Relaxed structures from a DFT study of CO adsorbed on Mo(110) precovered with 8.0 O per nm²

They can include metastable forms and reference structures, such as a clean host or a free molecule. Learned potentials proposed many of the starting structures, and made any amorphous part.

A slab (CMo64O10), relaxed in rev-vdW-DF2 with the first 32 atoms held:
75
Lattice="10.9074 0 0 -3.6358 10.2836 0 0 0 22.5" pbc="T T F"
Mo 0 0 6
Mo 2.727 0 6
Mo 5.454 0 6
Mo 8.181 0 6
Mo -0.909 2.571 6
Mo 1.818 2.571 6
Mo 4.545 2.571 6
Mo 7.272 2.571 6
Mo -1.818 5.142 6
Mo 0.909 5.142 6
Mo 3.636 5.142 6
Mo 6.363 5.142 6
Mo -2.727 7.713 6
Mo 0 7.713 6
Mo 2.727 7.713 6
Mo 5.454 7.713 6
Mo 0.909 1.285 8.226
Mo 3.636 1.285 8.226
Mo 6.363 1.285 8.226
Mo 9.089 1.285 8.226
Mo 0 3.856 8.226
Mo 2.727 3.856 8.226
Mo 5.454 3.856 8.226
Mo 8.181 3.856 8.226
Mo -0.909 6.427 8.226
Mo 1.818 6.427 8.226
Mo 4.545 6.427 8.226
Mo 7.272 6.427 8.226
Mo -1.818 8.998 8.226
Mo 0.909 8.998 8.226
Mo 3.636 8.998 8.226
Mo 6.363 8.998 8.226
Mo 5.447 0.004 10.436
Mo -0.9 2.565 10.436
Mo 1.824 2.575 10.418
Mo 4.541 2.573 10.417
Mo 7.28 2.566 10.427
Mo 8.16 7.723 10.424
Mo 0.002 0.01 10.49
Mo 2.723 0.022 10.474
Mo 8.168 0.007 10.529
Mo 0.894 5.144 10.511
Mo 3.638 5.131 10.475
Mo 6.344 5.138 10.488
Mo 9.077 5.143 10.486
Mo -0.013 7.729 10.497
Mo 2.734 7.709 10.462
Mo 5.432 7.708 10.495
Mo 3.572 1.28 12.628
Mo 5.529 3.892 12.647
Mo 9.01 1.333 12.713
Mo 0.794 1.353 12.681
Mo 6.259 1.352 12.697
Mo 0.108 3.825 12.696
Mo 2.79 3.813 12.665
Mo 8.283 3.831 12.68
Mo -1.059 6.509 12.709
Mo 1.827 6.461 12.672
Mo 7.271 6.462 12.652
Mo 6.426 8.919 12.699
Mo -1.881 8.952 12.665
Mo 0.921 8.966 12.694
Mo 3.536 9.078 12.72
Mo 4.386 6.477 12.847
O 10.438 0.352 13.845
O -1.255 4.807 13.842
O 1.478 4.806 13.833
O 6.93 4.885 13.819
O 0.45 7.354 13.849
O -0.611 9.969 13.805
O 7.643 0.4 13.863
O 4.164 4.788 13.87
O 4.94 8.082 13.87
C 5.339 1.907 14.422
O 4.965 2.113 15.509

A slab (CMo64O10), relaxed in rev-vdW-DF2 with the first 32 atoms held:
75
Lattice="10.9074 0 0 -3.6358 10.2836 0 0 0 22.5" pbc="T T F"
Mo 0 0 6
Mo 2.727 0 6
Mo 5.454 0 6
Mo 8.181 0 6
Mo -0.909 2.571 6
Mo 1.818 2.571 6
Mo 4.545 2.571 6
Mo 7.272 2.571 6
Mo -1.818 5.142 6
Mo 0.909 5.142 6
Mo 3.636 5.142 6
Mo 6.363 5.142 6
Mo -2.727 7.713 6
Mo 0 7.713 6
Mo 2.727 7.713 6
Mo 5.454 7.713 6
Mo 0.909 1.285 8.226
Mo 3.636 1.285 8.226
Mo 6.363 1.285 8.226
Mo 9.089 1.285 8.226
Mo 0 3.856 8.226
Mo 2.727 3.856 8.226
Mo 5.454 3.856 8.226
Mo 8.181 3.856 8.226
Mo -0.909 6.427 8.226
Mo 1.818 6.427 8.226
Mo 4.545 6.427 8.226
Mo 7.272 6.427 8.226
Mo -1.818 8.998 8.226
Mo 0.909 8.998 8.226
Mo 3.636 8.998 8.226
Mo 6.363 8.998 8.226
Mo 8.171 0.004 10.425
Mo 1.812 2.582 10.431
Mo -1.815 5.136 10.422
Mo 0.916 5.139 10.411
Mo 3.649 5.142 10.427
Mo 6.367 5.137 10.438
Mo 2.729 -0.001 10.459
Mo 10.899 0.013 10.499
Mo -0.913 2.594 10.478
Mo 4.535 2.576 10.523
Mo 7.275 2.579 10.495
Mo 0.001 7.697 10.473
Mo 2.711 7.708 10.493
Mo 5.446 7.713 10.489
Mo 8.172 7.71 10.517
Mo 1.796 10.275 10.492
Mo -0.06 3.862 12.643
Mo 1.909 6.46 12.646
Mo 0.946 1.211 12.664
Mo 6.435 1.175 12.695
Mo 9.002 1.258 12.677
Mo 3.536 1.368 12.72
Mo 2.613 3.909 12.704
Mo 5.384 3.9 12.701
Mo 8.092 3.908 12.701
Mo -0.824 6.387 12.656
Mo 4.66 6.397 12.685
Mo 7.385 6.394 12.695
Mo -1.805 9.022 12.685
Mo 3.66 9.019 12.662
Mo 6.232 9.083 12.713
Mo 0.769 9.05 12.826
O 9.576 2.788 13.812
O 6.744 2.904 13.833
O -2.131 7.376 13.834
O 3.301 7.447 13.828
O 6.029 7.373 13.847
O 4.934 0.369 13.867
O 4.006 2.958 13.861
O 0.547 7.364 13.861
O -3.184 9.966 13.864
C 1.67 4.45 14.423
O 1.287 4.67 15.505

A slab (CMo64O10), relaxed in rev-vdW-DF2 with the first 32 atoms held:
75
Lattice="10.9074 0 0 -3.6358 10.2836 0 0 0 22.5" pbc="T T F"
Mo 0 0 6
Mo 2.727 0 6
Mo 5.454 0 6
Mo 8.181 0 6
Mo -0.909 2.571 6
Mo 1.818 2.571 6
Mo 4.545 2.571 6
Mo 7.272 2.571 6
Mo -1.818 5.142 6
Mo 0.909 5.142 6
Mo 3.636 5.142 6
Mo 6.363 5.142 6
Mo -2.727 7.713 6
Mo 0 7.713 6
Mo 2.727 7.713 6
Mo 5.454 7.713 6
Mo 0.909 1.285 8.226
Mo 3.636 1.285 8.226
Mo 6.363 1.285 8.226
Mo 9.089 1.285 8.226
Mo 0 3.856 8.226
Mo 2.727 3.856 8.226
Mo 5.454 3.856 8.226
Mo 8.181 3.856 8.226
Mo -0.909 6.427 8.226
Mo 1.818 6.427 8.226
Mo 4.545 6.427 8.226
Mo 7.272 6.427 8.226
Mo -1.818 8.998 8.226
Mo 0.909 8.998 8.226
Mo 3.636 8.998 8.226
Mo 6.363 8.998 8.226
Mo 8.164 0.009 10.394
Mo 7.271 2.571 10.449
Mo 9.985 2.584 10.394
Mo -0.033 7.736 10.44
Mo 2.729 0.009 10.484
Mo 5.442 0.023 10.498
Mo 10.902 0.004 10.486
Mo 1.815 2.557 10.458
Mo 4.553 2.564 10.468
Mo 3.632 5.144 10.494
Mo 6.372 5.136 10.468
Mo 9.064 5.145 10.498
Mo 0.891 5.156 10.488
Mo 2.707 7.725 10.488
Mo 5.466 7.72 10.458
Mo 8.172 7.708 10.483
Mo 0.803 1.359 12.598
Mo 6.258 9.073 12.598
Mo 6.365 1.235 12.663
Mo 9.077 1.294 12.659
Mo 5.5 3.824 12.719
Mo 0.061 3.861 12.675
Mo 2.76 3.881 12.666
Mo 8.229 3.872 12.664
Mo 4.532 6.388 12.666
Mo -0.935 6.495 12.66
Mo 1.647 6.548 12.723
Mo 3.651 8.939 12.674
Mo -1.829 9.005 12.711
Mo 0.836 9 12.659
Mo 3.538 1.468 12.844
Mo 7.066 6.458 12.842
O 2.146 0.432 13.842
O 1.418 4.843 13.841
O -1.287 4.903 13.811
O 3.178 7.333 13.841
O 7.578 8.115 13.843
O 2.219 9.863 13.811
O 5.068 2.165 13.91
O 4.144 4.783 13.868
O 6.92 4.785 13.91
C 8.602 1.629 14.61
O 8.373 1.792 15.734

A slab (CMo64O10), relaxed in rev-vdW-DF2 with the first 32 atoms held:
75
Lattice="10.9074 0 0 -3.6358 10.2836 0 0 0 22.5" pbc="T T F"
Mo 0 0 6
Mo 2.727 0 6
Mo 5.454 0 6
Mo 8.181 0 6
Mo -0.909 2.571 6
Mo 1.818 2.571 6
Mo 4.545 2.571 6
Mo 7.272 2.571 6
Mo -1.818 5.142 6
Mo 0.909 5.142 6
Mo 3.636 5.142 6
Mo 6.363 5.142 6
Mo -2.727 7.713 6
Mo 0 7.713 6
Mo 2.727 7.713 6
Mo 5.454 7.713 6
Mo 0.909 1.285 8.226
Mo 3.636 1.285 8.226
Mo 6.363 1.285 8.226
Mo 9.089 1.285 8.226
Mo 0 3.856 8.226
Mo 2.727 3.856 8.226
Mo 5.454 3.856 8.226
Mo 8.181 3.856 8.226
Mo -0.909 6.427 8.226
Mo 1.818 6.427 8.226
Mo 4.545 6.427 8.226
Mo 7.272 6.427 8.226
Mo -1.818 8.998 8.226
Mo 0.909 8.998 8.226
Mo 3.636 8.998 8.226
Mo 6.363 8.998 8.226
Mo 1.802 2.582 10.435
Mo 0.903 5.149 10.432
Mo 0.021 7.697 10.449
Mo -2.708 7.764 10.442
Mo -0.907 10.28 10.406
Mo -0.009 0.042 10.506
Mo 8.169 0.003 10.472
Mo 4.546 2.517 10.459
Mo 7.242 2.585 10.47
Mo 9.982 2.612 10.455
Mo 3.638 5.117 10.515
Mo 6.356 5.139 10.467
Mo 9.071 5.168 10.505
Mo 2.718 7.676 10.464
Mo 5.456 7.73 10.46
Mo 1.82 10.252 10.511
Mo 3.581 1.231 12.646
Mo 2.659 3.826 12.562
Mo 4.644 6.341 12.637
Mo 0.904 1.25 12.679
Mo 6.462 1.194 12.696
Mo 9.024 1.562 12.665
Mo -0.005 3.844 12.718
Mo 8.069 3.994 12.711
Mo -0.895 6.438 12.661
Mo 7.316 6.815 12.671
Mo 3.639 8.714 12.694
Mo 0.863 9.006 12.694
Mo -1.778 9.05 12.664
Mo 6.229 9.147 12.702
Mo 5.35 3.55 12.773
Mo 1.733 6.395 12.805
C 6.427 5.202 13.567
O 4.558 10.243 13.716
O 4.997 0.336 13.827
O -1.392 4.829 13.843
O -3.192 9.937 13.849
O -0.415 2.22 13.897
O 3.837 2.802 13.876
O 1.43 4.767 13.904
O -2.165 7.459 13.886
O 2.212 7.986 13.916
O 5.32 5.108 14.301

A slab (CMo64O10), relaxed in rev-vdW-DF2 with the first 32 atoms held:
75
Lattice="10.9074 0 0 -3.6358 10.2836 0 0 0 22.5" pbc="T T F"
Mo 0 0 6
Mo 2.727 0 6
Mo 5.454 0 6
Mo 8.181 0 6
Mo -0.909 2.571 6
Mo 1.818 2.571 6
Mo 4.545 2.571 6
Mo 7.272 2.571 6
Mo -1.818 5.142 6
Mo 0.909 5.142 6
Mo 3.636 5.142 6
Mo 6.363 5.142 6
Mo -2.727 7.713 6
Mo 0 7.713 6
Mo 2.727 7.713 6
Mo 5.454 7.713 6
Mo 0.909 1.285 8.226
Mo 3.636 1.285 8.226
Mo 6.363 1.285 8.226
Mo 9.089 1.285 8.226
Mo 0 3.856 8.226
Mo 2.727 3.856 8.226
Mo 5.454 3.856 8.226
Mo 8.181 3.856 8.226
Mo -0.909 6.427 8.226
Mo 1.818 6.427 8.226
Mo 4.545 6.427 8.226
Mo 7.272 6.427 8.226
Mo -1.818 8.998 8.226
Mo 0.909 8.998 8.226
Mo 3.636 8.998 8.226
Mo 6.363 8.998 8.226
Mo 2.707 0.007 10.414
Mo 5.45 0 10.431
Mo 6.326 5.137 10.414
Mo 8.162 7.705 10.433
Mo -3.616 10.27 10.445
Mo 4.56 10.276 10.438
Mo 1.824 2.558 10.476
Mo 4.526 2.563 10.496
Mo 7.262 2.566 10.487
Mo 9.997 2.57 10.516
Mo 0.914 5.148 10.462
Mo 3.614 5.142 10.492
Mo 9.08 5.154 10.488
Mo -0.02 7.735 10.453
Mo 2.73 7.716 10.521
Mo 5.457 7.717 10.489
Mo 7.208 6.38 12.635
Mo 0.835 9.075 12.585
Mo 1.005 1.286 12.688
Mo 3.731 1.325 12.667
Mo 6.486 1.274 12.68
Mo 9.214 1.257 12.704
Mo 0.01 3.911 12.67
Mo 5.463 3.903 12.66
Mo 8.035 3.945 12.7
Mo -0.927 6.419 12.688
Mo 4.602 6.372 12.707
Mo 1.714 6.516 12.706
Mo 3.571 9.066 12.7
Mo 6.284 9.059 12.686
Mo 2.588 3.943 12.828
Mo -1.767 9.098 12.76
O 7.847 2.247 13.845
O -0.332 2.256 13.841
O 5.126 2.321 13.822
O -1.373 4.802 13.843
O -2.506 7.381 13.793
O 4.974 8.088 13.846
O 2.123 8.174 13.836
O 2.379 2.28 13.879
O 3.117 5.545 13.879
C -1.131 9.701 14.604
O -0.835 9.976 15.692

A slab (Mo64O9), relaxed in rev-vdW-DF2 with the first 32 atoms held:
73
Lattice="10.9074 0 0 -3.6358 10.2836 0 0 0 22.5" pbc="T T F"
Mo 0 0 6
Mo 2.727 0 6
Mo 5.454 0 6
Mo 8.181 0 6
Mo -0.909 2.571 6
Mo 1.818 2.571 6
Mo 4.545 2.571 6
Mo 7.272 2.571 6
Mo -1.818 5.142 6
Mo 0.909 5.142 6
Mo 3.636 5.142 6
Mo 6.363 5.142 6
Mo -2.727 7.713 6
Mo 0 7.713 6
Mo 2.727 7.713 6
Mo 5.454 7.713 6
Mo 0.909 1.285 8.226
Mo 3.636 1.285 8.226
Mo 6.363 1.285 8.226
Mo 9.089 1.285 8.226
Mo 0 3.856 8.226
Mo 2.727 3.856 8.226
Mo 5.454 3.856 8.226
Mo 8.181 3.856 8.226
Mo -0.909 6.427 8.226
Mo 1.818 6.427 8.226
Mo 4.545 6.427 8.226
Mo 7.272 6.427 8.226
Mo -1.818 8.998 8.226
Mo 0.909 8.998 8.226
Mo 3.636 8.998 8.226
Mo 6.363 8.998 8.226
Mo 5.444 0.02 10.441
Mo -0.901 2.561 10.439
Mo 1.828 2.571 10.428
Mo 4.526 2.586 10.399
Mo 7.263 2.563 10.434
Mo 8.158 7.724 10.428
Mo 0.007 0.007 10.492
Mo 2.725 0.021 10.476
Mo 0.898 5.142 10.513
Mo 3.639 5.125 10.481
Mo 6.346 5.137 10.494
Mo 9.074 5.139 10.488
Mo -0.011 7.732 10.499
Mo 2.733 7.712 10.465
Mo 5.435 7.702 10.495
Mo 4.553 10.274 10.516
Mo 3.612 1.284 12.647
Mo 6.254 1.353 12.569
Mo 0.795 1.348 12.684
Mo 9 1.346 12.701
Mo 0.116 3.824 12.701
Mo 2.811 3.809 12.675
Mo 8.294 3.842 12.677
Mo 5.535 3.856 12.671
Mo -1.066 6.518 12.702
Mo 1.828 6.455 12.676
Mo 7.275 6.462 12.667
Mo 6.413 8.926 12.701
Mo -1.885 8.951 12.675
Mo 0.909 8.963 12.693
Mo 3.518 9.083 12.71
Mo 4.398 6.492 12.839
O 10.407 0.365 13.845
O 7.552 0.467 13.832
O -1.246 4.807 13.847
O 1.486 4.804 13.837
O 6.917 4.874 13.821
O -0.632 10.011 13.808
O 4.18 4.8 13.868
O 0.453 7.354 13.852
O 4.915 8.111 13.876
